Relaxed surfaces of B4C36Zr21Sc15 (P4/mmm)

Miller indices refer to the conventional cell with roughly a = 6.7 Å, c = 21.8 Å. A slab's termination, or an adsorbate's site, needn't be the most stable one. Unless it was free, the lattice is the bulk crystal's, which may come from another functional.

A (001) slab (4 B, 36 C, 15 Sc and 21 Zr atoms), relaxed in r2SCAN with the first 36 atoms held:
76
Lattice="6.6503 0 0 0 6.6503 0 0 0 34.5953" pbc="T T F"
C 0 0 6.324
C 3.325 0 6.317
Sc 1.663 1.663 6.266
Sc 4.988 1.663 6.266
C 0 3.325 6.317
C 3.325 3.325 6.321
Sc 1.663 4.988 6.266
Sc 4.988 4.988 6.266
Zr 0 0 8.538
Zr 3.325 3.325 8.546
Zr 3.325 0 8.552
Zr 0 3.325 8.552
C 1.66 1.66 8.663
C 4.99 1.66 8.663
C 1.66 4.99 8.663
C 4.99 4.99 8.663
Zr 1.673 1.673 10.916
Zr 4.977 1.673 10.916
Zr 1.673 4.977 10.916
Zr 4.977 4.977 10.916
C 3.325 0 11.003
C 0 3.325 11.003
C 3.325 3.325 11.02
C 0 0 11.065
Zr 0 0 13.203
Sc 3.325 0 13.194
Sc 0 3.325 13.194
Sc 3.325 3.325 13.218
C 1.659 1.659 13.406
C 4.991 1.659 13.406
C 1.659 4.991 13.406
C 4.991 4.991 13.406
B 1.645 1.645 14.877
B 5.005 1.645 14.877
B 1.645 5.005 14.877
B 5.005 5.005 14.877
C 1.659 1.659 16.346
C 4.992 1.659 16.346
C 1.659 4.992 16.346
C 4.992 4.992 16.346
Sc 3.325 3.325 16.541
Zr 0 0 16.558
Sc 3.325 0 16.568
Sc 0 3.325 16.568
C 0 0 18.691
C 3.325 3.325 18.734
C 3.325 0 18.753
C 0 3.325 18.753
Zr 1.674 1.674 18.854
Zr 4.976 1.674 18.854
Zr 1.674 4.976 18.854
Zr 4.976 4.976 18.854
C 1.663 1.663 21.106
C 4.987 1.663 21.106
C 1.663 4.987 21.106
C 4.987 4.987 21.106
Zr 0 0 21.23
Zr 3.325 0 21.227
Zr 0 3.325 21.227
Zr 3.325 3.325 21.233
C 0 0 23.441
C 3.325 0 23.529
Sc 1.656 1.656 23.511
Sc 4.995 1.656 23.511
C 0 3.325 23.529
C 3.325 3.325 23.493
Sc 1.656 4.995 23.511
Sc 4.995 4.995 23.511
Sc 0 0 25.778
Zr 3.325 0 25.791
C 1.684 1.684 25.818
C 4.966 1.684 25.818
Zr 0 3.325 25.791
Zr 3.325 3.325 25.77
C 1.684 4.966 25.818
C 4.966 4.966 25.818

A (001) slab with F added as an adsorbate (4 B, 36 C, 1 F, 15 Sc and 21 Zr atoms), relaxed in r2SCAN with the first 40 atoms held:
77
Lattice="6.6503 0 0 0 6.6503 0 0 0 34.5953" pbc="T T F"
Sc 0 0 6.336
Zr 3.325 0 6.324
C 1.684 1.684 6.298
C 4.966 1.684 6.298
Zr 0 3.325 6.324
Zr 3.325 3.325 6.346
C 1.684 4.966 6.298
C 4.966 4.966 6.298
C 3.325 0 8.585
Sc 1.656 1.656 8.605
Sc 4.994 1.656 8.605
C 0 3.325 8.585
C 3.325 3.325 8.622
Sc 1.656 4.994 8.605
Sc 4.994 4.994 8.605
C 0 0 8.671
Zr 0 0 10.887
Zr 3.325 0 10.899
Zr 0 3.325 10.899
Zr 3.325 3.325 10.892
C 1.662 1.662 11
C 4.988 1.662 11
C 1.662 4.988 11
C 4.988 4.988 11
C 3.325 0 13.344
Zr 1.673 1.673 13.257
Zr 4.977 1.673 13.257
C 0 3.325 13.344
Zr 1.673 4.977 13.257
Zr 4.977 4.977 13.257
C 0 0 13.406
C 3.325 3.325 13.361
Zr 0 0 15.544
Sc 3.325 0 15.536
Sc 0 3.325 15.536
Sc 3.325 3.325 15.559
C 1.659 1.659 15.747
C 4.991 1.659 15.747
C 1.659 4.991 15.747
C 4.991 4.991 15.747
B 1.646 1.649 17.218
B 5.004 1.648 17.217
B 1.646 5.001 17.218
B 5.004 5.002 17.217
C 1.658 1.661 18.689
C 4.994 1.659 18.688
C 1.658 4.989 18.689
C 4.994 4.991 18.688
Zr 0.002 0 18.893
Sc 3.327 0 18.897
Sc 3.326 3.325 18.873
Sc 6.649 3.325 18.911
C 0 0 21.029
C 3.322 0 21.082
C 3.32 3.325 21.07
C 6.642 3.325 21.106
Zr 1.679 1.671 21.184
Zr 4.982 1.674 21.184
Zr 1.679 4.979 21.184
Zr 4.982 4.976 21.184
C 1.651 1.666 23.44
C 4.993 1.659 23.432
C 1.651 4.984 23.44
C 4.993 4.991 23.432
Zr 3.347 0 23.536
Zr 3.335 3.325 23.549
Zr 6.65 3.325 23.54
Zr 0.017 0 23.559
C 3.272 3.325 25.745
C 3.33 0 25.752
C 6.636 0 25.773
Sc 1.72 1.619 25.82
Sc 4.972 1.636 25.819
C 0.011 3.325 25.787
Sc 1.72 5.031 25.82
Sc 4.972 5.014 25.819
F 5.91 3.325 27.146

A (001) slab with F added as an adsorbate (4 B, 36 C, 1 F, 15 Sc and 21 Zr atoms), relaxed in r2SCAN with the first 36 atoms held:
77
Lattice="6.6503 0 0 0 6.6503 0 0 0 34.5953" pbc="T T F"
C 0 0 6.324
C 3.325 0 6.317
Sc 1.663 1.663 6.266
Sc 4.988 1.663 6.266
C 0 3.325 6.317
C 3.325 3.325 6.321
Sc 1.663 4.988 6.266
Sc 4.988 4.988 6.266
Zr 0 0 8.538
Zr 3.325 3.325 8.546
Zr 3.325 0 8.552
Zr 0 3.325 8.552
C 1.66 1.66 8.663
C 4.99 1.66 8.663
C 1.66 4.99 8.663
C 4.99 4.99 8.663
Zr 1.673 1.673 10.916
Zr 4.977 1.673 10.916
Zr 1.673 4.977 10.916
Zr 4.977 4.977 10.916
C 3.325 0 11.003
C 0 3.325 11.003
C 3.325 3.325 11.02
C 0 0 11.065
Zr 0 0 13.203
Sc 3.325 0 13.194
Sc 0 3.325 13.194
Sc 3.325 3.325 13.218
C 1.659 1.659 13.406
C 4.991 1.659 13.406
C 1.659 4.991 13.406
C 4.991 4.991 13.406
B 1.645 1.645 14.877
B 5.005 1.645 14.877
B 1.645 5.005 14.877
B 5.005 5.005 14.877
C 1.659 1.659 16.347
C 4.992 1.659 16.347
C 1.659 4.991 16.347
C 4.992 4.991 16.347
Sc 3.326 3.325 16.542
Zr 0 0 16.558
Sc 3.326 0 16.566
Sc 0 3.325 16.568
C 0 0 18.692
C 3.326 3.325 18.735
C 3.326 0 18.75
C 0 3.325 18.755
Zr 1.676 1.672 18.855
Zr 4.975 1.672 18.855
Zr 1.676 4.978 18.855
Zr 4.975 4.978 18.855
C 1.666 1.66 21.107
C 4.985 1.66 21.107
C 1.666 4.99 21.107
C 4.985 4.99 21.107
Zr 0 0 21.24
Zr 3.326 0 21.233
Zr 0 3.325 21.214
Zr 3.326 3.325 21.241
C 0 0 23.458
C 3.326 0 23.523
Sc 1.639 1.67 23.528
Sc 5.012 1.67 23.528
C 0.001 3.325 23.456
C 3.326 3.325 23.508
Sc 1.639 4.981 23.528
Sc 5.012 4.981 23.528
Sc 0 0 25.806
Zr 3.326 0 25.781
C 1.702 1.669 25.814
C 4.949 1.669 25.815
Zr 3.326 3.325 25.78
C 1.702 4.981 25.814
C 4.949 4.981 25.815
Zr 0.001 3.325 26.104
F 0.003 3.325 28.043

A (001) slab with F added as an adsorbate (4 B, 36 C, 1 F, 15 Sc and 21 Zr atoms), relaxed in r2SCAN with the first 40 atoms held:
77
Lattice="6.6503 0 0 0 6.6503 0 0 0 34.5953" pbc="T T F"
Sc 0 0 6.336
Zr 3.325 0 6.324
C 1.684 1.684 6.298
C 4.966 1.684 6.298
Zr 0 3.325 6.324
Zr 3.325 3.325 6.346
C 1.684 4.966 6.298
C 4.966 4.966 6.298
C 3.325 0 8.585
Sc 1.656 1.656 8.605
Sc 4.994 1.656 8.605
C 0 3.325 8.585
C 3.325 3.325 8.622
Sc 1.656 4.994 8.605
Sc 4.994 4.994 8.605
C 0 0 8.671
Zr 0 0 10.887
Zr 3.325 0 10.899
Zr 0 3.325 10.899
Zr 3.325 3.325 10.892
C 1.662 1.662 11
C 4.988 1.662 11
C 1.662 4.988 11
C 4.988 4.988 11
C 3.325 0 13.344
Zr 1.673 1.673 13.257
Zr 4.977 1.673 13.257
C 0 3.325 13.344
Zr 1.673 4.977 13.257
Zr 4.977 4.977 13.257
C 0 0 13.406
C 3.325 3.325 13.361
Zr 0 0 15.544
Sc 3.325 0 15.536
Sc 0 3.325 15.536
Sc 3.325 3.325 15.559
C 1.659 1.659 15.747
C 4.991 1.659 15.747
C 1.659 4.991 15.747
C 4.991 4.991 15.747
B 1.647 1.647 17.218
B 4.999 1.647 17.218
B 1.647 4.999 17.218
B 4.999 4.999 17.217
C 1.656 1.656 18.69
C 4.985 1.655 18.689
C 1.655 4.985 18.689
C 4.985 4.985 18.688
Sc 3.321 3.321 18.887
Sc 6.646 3.319 18.899
Sc 3.319 6.646 18.899
Zr 6.645 6.645 18.892
C 6.648 6.648 21.03
C 3.321 0 21.082
C 0 3.321 21.082
C 3.325 3.325 21.096
Zr 1.666 1.666 21.185
Zr 4.97 1.666 21.186
Zr 1.666 4.97 21.186
Zr 4.968 4.968 21.184
C 1.666 1.666 23.442
C 4.983 1.656 23.436
C 1.656 4.983 23.436
C 4.983 4.983 23.429
Zr 6.64 3.311 23.546
Zr 3.311 6.64 23.546
Zr 6.634 6.634 23.543
Zr 3.322 3.322 23.56
C 6.645 6.645 25.74
C 3.325 0.017 25.769
Sc 1.607 1.607 25.819
Sc 5.017 1.607 25.814
C 0.017 3.325 25.769
C 3.321 3.321 25.771
Sc 1.607 5.017 25.814
Sc 5.006 5.006 25.812
F 3.73 3.73 27.184

A (110) slab (8 B, 72 C, 30 Sc and 42 Zr atoms), relaxed in r2SCAN with the first 76 atoms held:
152
Lattice="9.4049 0 0 0 21.9365 0 0 0 22.0783" pbc="T T F"
B 0 0 6.223
B 4.702 0 6.194
C 4.702 1.471 6.248
C 4.702 20.465 6.248
C 0 1.474 6.262
Sc 2.362 1.74 6.315
Sc 7.043 1.74 6.315
C 2.355 3.891 6.323
C 7.05 3.891 6.323
Zr 0 3.966 6.331
C 0 6.168 6.304
C 4.702 6.181 6.305
Sc 0 8.623 6.336
C 2.347 8.607 6.296
Sc 4.702 8.617 6.327
C 7.058 8.607 6.296
C 0 10.968 6.328
Zr 2.342 10.968 6.347
C 4.702 10.968 6.346
Zr 7.063 10.968 6.347
Sc 0 13.313 6.336
C 2.347 13.329 6.296
Sc 4.702 13.32 6.327
C 7.058 13.329 6.296
C 0 15.769 6.304
C 4.702 15.755 6.305
Zr 0 17.97 6.331
C 2.355 18.045 6.323
C 7.05 18.045 6.323
Sc 2.362 20.197 6.315
Sc 7.043 20.197 6.315
C 0 20.463 6.262
Zr 4.702 3.964 6.35
Zr 2.353 6.306 6.363
Zr 7.052 6.306 6.363
Zr 2.353 15.631 6.363
Zr 7.052 15.631 6.363
Zr 4.702 17.973 6.35
B 2.327 0 8.626
B 7.078 0 8.626
C 2.347 1.471 8.626
C 7.058 1.471 8.626
Zr 0 1.674 8.626
Sc 4.702 1.66 8.626
C 0 3.812 8.626
C 4.702 3.857 8.626
Zr 2.366 3.961 8.626
Zr 7.038 3.961 8.626
C 2.35 6.218 8.626
C 7.054 6.218 8.626
Zr 0 6.331 8.626
Zr 4.702 6.327 8.626
C 0 8.557 8.626
Sc 2.344 8.627 8.626
C 4.702 8.586 8.626
Sc 7.061 8.627 8.626
Sc 0 10.968 8.626
C 2.373 10.968 8.626
Zr 4.702 10.968 8.626
C 7.032 10.968 8.626
Sc 2.344 13.309 8.626
Sc 7.061 13.309 8.626
C 0 13.38 8.626
C 4.702 13.351 8.626
Zr 0 15.605 8.626
Zr 4.702 15.61 8.626
C 2.35 15.718 8.626
C 7.054 15.718 8.626
Zr 2.366 17.975 8.626
Zr 7.038 17.975 8.626
C 0 18.124 8.626
C 4.702 18.079 8.626
Zr 0 20.262 8.626
Sc 4.702 20.277 8.626
C 2.347 20.465 8.626
C 7.058 20.465 8.626
Zr 4.702 3.974 10.946
Sc 0 8.633 10.947
Sc 0 13.304 10.947
Zr 4.702 17.963 10.946
B 0 0 10.953
B 4.702 0 11.016
C 0 1.477 10.996
C 4.702 1.475 11.031
Sc 2.344 1.677 10.988
Sc 7.061 1.677 10.988
C 2.352 3.875 10.999
C 7.053 3.875 10.999
Zr 0 3.971 10.966
C 0 6.232 10.993
C 4.702 6.226 10.997
Zr 2.351 6.347 10.968
Zr 7.054 6.347 10.968
C 2.352 8.608 10.96
Sc 4.702 8.634 10.968
C 7.053 8.608 10.96
C 0 10.968 11.036
Zr 2.352 10.968 10.965
C 4.702 10.968 10.959
Zr 7.053 10.968 10.965
C 2.352 13.329 10.96
Sc 4.702 13.302 10.968
C 7.053 13.329 10.96
Zr 2.351 15.59 10.968
Zr 7.054 15.59 10.968
C 0 15.704 10.993
C 4.702 15.71 10.997
Zr 0 17.965 10.966
C 2.352 18.062 10.999
C 7.053 18.062 10.999
Sc 2.344 20.26 10.988
Sc 7.061 20.26 10.988
C 0 20.46 10.996
C 4.702 20.461 11.031
Zr 2.323 3.973 13.242
Zr 7.082 3.973 13.242
Zr 0 6.322 13.242
Zr 4.702 6.332 13.249
C 2.3 10.968 13.241
C 7.104 10.968 13.241
Zr 0 15.614 13.242
Zr 4.702 15.605 13.249
Zr 2.323 17.964 13.242
Zr 7.082 17.964 13.242
Sc 0 1.731 13.285
Zr 4.702 1.724 13.291
C 4.702 3.807 13.294
C 0 3.878 13.276
C 2.35 6.179 13.296
C 7.055 6.179 13.296
C 4.702 8.54 13.302
C 0 8.58 13.311
Sc 2.365 8.633 13.276
Sc 7.04 8.633 13.276
Zr 0 10.968 13.269
Sc 4.702 10.968 13.277
Sc 2.365 13.304 13.276
Sc 7.04 13.304 13.276
C 0 13.356 13.311
C 4.702 13.397 13.302
C 2.35 15.758 13.296
C 7.055 15.758 13.296
C 0 18.059 13.276
C 4.702 18.129 13.294
Sc 0 20.205 13.285
Zr 4.702 20.213 13.291
B 2.38 0 13.431
B 7.025 0 13.431
C 2.364 1.476 13.379
C 7.041 1.476 13.379
C 2.364 20.46 13.379
C 7.041 20.46 13.379

A (110) slab (8 B, 72 C, 30 Sc and 42 Zr atoms), relaxed in r2SCAN with the first 76 atoms held:
152
Lattice="9.4049 0 0 0 21.9365 0 0 0 22.0783" pbc="T T F"
B 2.385 0 6.163
B 7.02 0 6.163
C 2.367 1.476 6.212
C 7.038 1.476 6.212
C 2.367 20.46 6.212
C 7.038 20.46 6.212
Sc 0 1.716 6.305
Zr 4.702 1.709 6.308
C 4.702 3.796 6.287
C 0 3.863 6.299
Zr 2.325 3.959 6.336
Zr 7.079 3.959 6.336
C 2.351 6.166 6.281
C 7.054 6.166 6.281
Zr 0 6.314 6.334
Zr 4.702 6.324 6.331
C 4.702 8.53 6.27
C 0 8.571 6.263
Sc 2.363 8.628 6.296
Sc 7.042 8.628 6.296
Zr 0 10.968 6.313
C 2.299 10.968 6.331
Sc 4.702 10.968 6.295
C 7.106 10.968 6.331
Sc 2.363 13.308 6.296
Sc 7.042 13.308 6.296
C 0 13.366 6.263
C 4.702 13.407 6.27
Zr 0 15.622 6.334
Zr 4.702 15.613 6.331
C 2.351 15.77 6.281
C 7.054 15.77 6.281
Zr 2.325 17.978 6.336
Zr 7.079 17.978 6.336
C 0 18.073 6.299
C 4.702 18.14 6.287
Sc 0 20.22 6.305
Zr 4.702 20.227 6.308
B 0 0 8.626
B 4.702 0 8.577
C 0 1.471 8.606
C 4.702 1.471 8.597
Sc 2.351 1.683 8.601
Sc 7.054 1.683 8.601
C 2.351 3.874 8.601
C 7.054 3.874 8.601
Zr 0 3.961 8.586
Zr 4.702 3.961 8.616
C 0 6.218 8.602
C 4.702 6.218 8.6
Zr 2.351 6.319 8.601
Zr 7.054 6.319 8.601
Sc 0 8.627 8.609
C 2.351 8.617 8.601
Sc 4.702 8.627 8.594
C 7.054 8.617 8.601
C 0 10.968 8.58
Zr 2.351 10.968 8.601
C 4.702 10.968 8.623
Zr 7.054 10.968 8.601
Sc 0 13.309 8.609
C 2.351 13.32 8.601
Sc 4.702 13.309 8.594
C 7.054 13.32 8.601
Zr 2.351 15.617 8.601
Zr 7.054 15.617 8.601
C 0 15.718 8.602
C 4.702 15.718 8.6
Zr 0 17.975 8.586
Zr 4.702 17.975 8.616
C 2.351 18.062 8.601
C 7.054 18.062 8.601
Sc 2.351 20.254 8.601
Sc 7.054 20.254 8.601
C 0 20.465 8.606
C 4.702 20.465 8.597
Zr 2.365 3.966 10.941
Zr 7.04 3.966 10.941
Zr 0 6.35 10.935
Zr 4.702 6.347 10.936
C 0 8.552 10.934
Sc 2.344 8.636 10.928
C 4.702 8.584 10.941
Sc 7.061 8.636 10.928
Sc 0 10.968 10.931
Zr 4.702 10.968 10.935
Sc 2.344 13.301 10.928
Sc 7.061 13.301 10.928
C 0 13.384 10.934
C 4.702 13.353 10.941
Zr 0 15.587 10.935
Zr 4.702 15.59 10.936
Zr 2.365 17.971 10.941
Zr 7.04 17.971 10.941
B 2.323 0 10.952
B 7.082 0 10.952
C 2.346 1.475 10.974
C 7.059 1.475 10.974
Zr 0 1.667 10.97
Sc 4.702 1.655 10.978
C 0 3.821 10.971
C 4.702 3.861 10.97
C 2.351 6.226 10.97
C 7.054 6.226 10.97
C 2.376 10.968 11
C 7.029 10.968 11
C 2.351 15.71 10.97
C 7.054 15.71 10.97
C 0 18.116 10.971
C 4.702 18.075 10.97
Zr 0 20.27 10.97
Sc 4.702 20.282 10.978
C 2.346 20.462 10.974
C 7.059 20.462 10.974
Zr 0 3.981 13.249
Zr 4.702 3.977 13.229
Zr 2.353 6.315 13.212
Zr 7.052 6.315 13.212
Sc 0 8.626 13.23
Sc 4.702 8.62 13.243
C 0 10.968 13.246
Zr 2.344 10.968 13.236
C 4.702 10.968 13.232
Zr 7.061 10.968 13.236
Sc 0 13.31 13.23
Sc 4.702 13.317 13.243
Zr 2.353 15.622 13.212
Zr 7.052 15.622 13.212
Zr 0 17.956 13.249
Zr 4.702 17.959 13.229
C 0 1.474 13.327
C 4.702 1.471 13.343
Sc 2.362 1.75 13.277
Sc 7.043 1.75 13.277
C 2.355 3.9 13.256
C 7.05 3.9 13.256
C 0 6.179 13.271
C 4.702 6.192 13.271
C 2.346 8.612 13.278
C 7.059 8.612 13.278
C 2.346 13.324 13.278
C 7.059 13.324 13.278
C 4.702 15.745 13.271
C 0 15.757 13.271
C 2.355 18.036 13.256
C 7.05 18.036 13.256
Sc 2.362 20.186 13.277
Sc 7.043 20.186 13.277
C 0 20.463 13.327
C 4.702 20.466 13.343
B 0 0 13.368
B 4.702 0 13.4

A (110) slab with F added as an adsorbate (8 B, 72 C, 1 F, 30 Sc and 42 Zr atoms), relaxed in r2SCAN with the first 76 atoms held:
153
Lattice="9.4049 0 0 0 21.9365 0 0 0 22.0783" pbc="T T F"
B 0 0 6.223
B 4.702 0 6.194
C 4.702 1.471 6.248
C 4.702 20.465 6.248
C 0 1.474 6.262
Sc 2.362 1.74 6.315
Sc 7.043 1.74 6.315
C 2.355 3.891 6.323
C 7.05 3.891 6.323
Zr 0 3.966 6.331
C 0 6.168 6.304
C 4.702 6.181 6.305
Sc 0 8.623 6.336
C 2.347 8.607 6.296
Sc 4.702 8.617 6.327
C 7.058 8.607 6.296
C 0 10.968 6.328
Zr 2.342 10.968 6.347
C 4.702 10.968 6.346
Zr 7.063 10.968 6.347
Sc 0 13.313 6.336
C 2.347 13.329 6.296
Sc 4.702 13.32 6.327
C 7.058 13.329 6.296
C 0 15.769 6.304
C 4.702 15.755 6.305
Zr 0 17.97 6.331
C 2.355 18.045 6.323
C 7.05 18.045 6.323
Sc 2.362 20.197 6.315
Sc 7.043 20.197 6.315
C 0 20.463 6.262
Zr 4.702 3.964 6.35
Zr 2.353 6.306 6.363
Zr 7.052 6.306 6.363
Zr 2.353 15.631 6.363
Zr 7.052 15.631 6.363
Zr 4.702 17.973 6.35
B 2.327 0 8.626
B 7.078 0 8.626
C 2.347 1.471 8.626
C 7.058 1.471 8.626
Zr 0 1.674 8.626
Sc 4.702 1.66 8.626
C 0 3.812 8.626
C 4.702 3.857 8.626
Zr 2.366 3.961 8.626
Zr 7.038 3.961 8.626
C 2.35 6.218 8.626
C 7.054 6.218 8.626
Zr 0 6.331 8.626
Zr 4.702 6.327 8.626
C 0 8.557 8.626
Sc 2.344 8.627 8.626
C 4.702 8.586 8.626
Sc 7.061 8.627 8.626
Sc 0 10.968 8.626
C 2.373 10.968 8.626
Zr 4.702 10.968 8.626
C 7.032 10.968 8.626
Sc 2.344 13.309 8.626
Sc 7.061 13.309 8.626
C 0 13.38 8.626
C 4.702 13.351 8.626
Zr 0 15.605 8.626
Zr 4.702 15.61 8.626
C 2.35 15.718 8.626
C 7.054 15.718 8.626
Zr 2.366 17.975 8.626
Zr 7.038 17.975 8.626
C 0 18.124 8.626
C 4.702 18.079 8.626
Zr 0 20.262 8.626
Sc 4.702 20.277 8.626
C 2.347 20.465 8.626
C 7.058 20.465 8.626
B 0 0.001 10.944
Zr 4.702 3.976 10.943
Sc -0.001 8.631 10.949
Sc 0 13.306 10.949
Zr 4.702 17.961 10.943
B 4.702 0 10.988
C 0 1.47 11.006
C 4.702 1.475 11.004
Sc 2.343 1.676 10.99
Sc 7.062 1.676 10.99
C 2.348 3.875 11.001
C 7.055 3.875 11.001
Zr -0.001 3.961 10.983
C -0.001 6.227 10.994
C 4.702 6.225 10.996
Zr 2.348 6.343 10.971
Zr 7.055 6.343 10.972
C 2.351 8.609 10.963
Sc 4.702 8.632 10.969
C 7.052 8.609 10.963
C -0.001 10.969 11.037
Zr 2.35 10.968 10.965
C 4.702 10.968 10.962
Zr 7.054 10.968 10.965
C 2.352 13.328 10.963
Sc 4.702 13.305 10.969
C 7.052 13.328 10.963
Zr 2.349 15.594 10.971
Zr 7.056 15.594 10.971
C 0 15.71 10.994
C 4.702 15.712 10.996
Zr 0 17.977 10.982
C 2.349 18.063 11.001
C 7.056 18.062 11
Sc 2.343 20.262 10.988
Sc 7.062 20.262 10.989
C 0.001 20.468 11.004
C 4.702 20.462 11.002
Zr 2.317 3.958 13.247
Zr 7.087 3.957 13.247
C 2.298 10.969 13.246
C 7.105 10.969 13.246
Zr 2.317 17.98 13.246
Zr 7.087 17.98 13.246
C 2.407 1.475 13.323
C 6.996 1.475 13.323
Zr 4.701 1.723 13.273
C 4.701 3.815 13.289
C 9.404 3.879 13.292
C 2.349 6.177 13.292
C 7.053 6.177 13.292
Zr 4.701 6.322 13.253
Zr 9.404 6.315 13.253
C 4.701 8.534 13.306
Sc 2.367 8.633 13.277
Sc 7.036 8.633 13.277
C 9.404 8.576 13.313
Zr -0.001 10.969 13.269
Sc 4.702 10.969 13.278
Sc 2.367 13.305 13.277
Sc 7.036 13.305 13.277
C 0 13.361 13.313
C 4.702 13.403 13.306
Zr -0.001 15.623 13.253
Zr 4.702 15.615 13.253
C 2.35 15.761 13.291
C 7.054 15.76 13.292
C -0.001 18.059 13.293
C 4.702 18.123 13.288
Zr 4.703 20.215 13.27
C 2.408 20.467 13.32
C 6.996 20.466 13.321
B 2.457 0.003 13.379
B 6.947 0.002 13.379
Sc 0 1.65 13.37
Sc -0.001 20.29 13.372
F 9.404 0.002 14.598

A (110) slab with F added as an adsorbate (8 B, 72 C, 1 F, 30 Sc and 42 Zr atoms), relaxed in r2SCAN with the first 76 atoms held:
153
Lattice="9.4049 0 0 0 21.9365 0 0 0 22.0783" pbc="T T F"
B 2.385 0 6.163
B 7.02 0 6.163
C 2.367 1.476 6.212
C 7.038 1.476 6.212
C 2.367 20.46 6.212
C 7.038 20.46 6.212
Sc 0 1.716 6.305
Zr 4.702 1.709 6.308
C 4.702 3.796 6.287
C 0 3.863 6.299
Zr 2.325 3.959 6.336
Zr 7.079 3.959 6.336
C 2.351 6.166 6.281
C 7.054 6.166 6.281
Zr 0 6.314 6.334
Zr 4.702 6.324 6.331
C 4.702 8.53 6.27
C 0 8.571 6.263
Sc 2.363 8.628 6.296
Sc 7.042 8.628 6.296
Zr 0 10.968 6.313
C 2.299 10.968 6.331
Sc 4.702 10.968 6.295
C 7.106 10.968 6.331
Sc 2.363 13.308 6.296
Sc 7.042 13.308 6.296
C 0 13.366 6.263
C 4.702 13.407 6.27
Zr 0 15.622 6.334
Zr 4.702 15.613 6.331
C 2.351 15.77 6.281
C 7.054 15.77 6.281
Zr 2.325 17.978 6.336
Zr 7.079 17.978 6.336
C 0 18.073 6.299
C 4.702 18.14 6.287
Sc 0 20.22 6.305
Zr 4.702 20.227 6.308
B 0 0 8.626
B 4.702 0 8.577
C 0 1.471 8.606
C 4.702 1.471 8.597
Sc 2.351 1.683 8.601
Sc 7.054 1.683 8.601
C 2.351 3.874 8.601
C 7.054 3.874 8.601
Zr 0 3.961 8.586
Zr 4.702 3.961 8.616
C 0 6.218 8.602
C 4.702 6.218 8.6
Zr 2.351 6.319 8.601
Zr 7.054 6.319 8.601
Sc 0 8.627 8.609
C 2.351 8.617 8.601
Sc 4.702 8.627 8.594
C 7.054 8.617 8.601
C 0 10.968 8.58
Zr 2.351 10.968 8.601
C 4.702 10.968 8.623
Zr 7.054 10.968 8.601
Sc 0 13.309 8.609
C 2.351 13.32 8.601
Sc 4.702 13.309 8.594
C 7.054 13.32 8.601
Zr 2.351 15.617 8.601
Zr 7.054 15.617 8.601
C 0 15.718 8.602
C 4.702 15.718 8.6
Zr 0 17.975 8.586
Zr 4.702 17.975 8.616
C 2.351 18.062 8.601
C 7.054 18.062 8.601
Sc 2.351 20.254 8.601
Sc 7.054 20.254 8.601
C 0 20.465 8.606
C 4.702 20.465 8.597
B 2.324 0 10.949
B 7.083 0 10.929
C 7.058 1.473 10.948
Zr 7.04 3.97 10.939
Zr 0.002 6.348 10.938
Zr 4.7 6.345 10.94
C 0 8.553 10.936
Sc 2.343 8.634 10.93
C 4.702 8.587 10.942
Sc 7.062 8.635 10.929
Sc 0.001 10.968 10.932
Zr 4.702 10.968 10.937
Sc 2.343 13.303 10.93
C 4.702 13.35 10.942
Sc 7.062 13.302 10.929
C 0 13.384 10.936
Zr 0.002 15.589 10.938
Zr 4.7 15.592 10.939
Zr 7.04 17.967 10.939
C 7.058 20.464 10.946
C 2.348 1.468 10.986
Zr 0.002 1.662 10.975
Sc 4.702 1.654 10.978
C 0.003 3.817 10.976
C 4.7 3.862 10.972
Zr 2.366 3.956 10.957
C 2.351 6.219 10.972
C 7.054 6.225 10.969
C 2.377 10.968 11.001
C 7.028 10.968 11
C 2.351 15.718 10.972
C 7.054 15.712 10.969
Zr 2.366 17.981 10.957
C 0.003 18.12 10.977
C 4.7 18.076 10.973
Zr 0.002 20.275 10.974
Sc 4.703 20.283 10.978
C 2.348 20.469 10.984
C 7.05 3.911 13.247
Zr 4.695 3.963 13.233
Zr 2.353 6.306 13.221
Zr 7.052 6.305 13.216
Sc 4.704 8.62 13.244
Sc 9.403 8.625 13.231
C 0.002 10.968 13.247
Zr 2.342 10.969 13.238
C 4.702 10.969 13.233
Zr 7.062 10.969 13.238
Sc 4.704 13.317 13.244
Sc 9.403 13.312 13.231
Zr 2.352 15.631 13.221
Zr 7.051 15.631 13.216
Zr 4.695 17.975 13.233
C 7.05 18.026 13.247
B 9.316 0.003 13.327
C 4.755 1.469 13.294
C 9.345 1.473 13.288
Sc 7.04 1.751 13.258
C 2.355 3.898 13.272
Zr 0.007 3.966 13.256
C 0 6.177 13.269
C 4.704 6.19 13.268
C 2.347 8.608 13.278
C 7.059 8.611 13.277
C 2.347 13.329 13.278
C 7.059 13.326 13.277
C 4.704 15.748 13.268
C 0 15.761 13.268
Zr 0.007 17.971 13.256
C 2.355 18.038 13.273
Sc 7.041 20.187 13.257
C 4.755 20.47 13.292
C 9.344 20.469 13.286
B 4.783 0.002 13.352
Sc 2.368 1.664 13.365
Sc 2.366 20.274 13.369
F 2.336 0.001 14.574
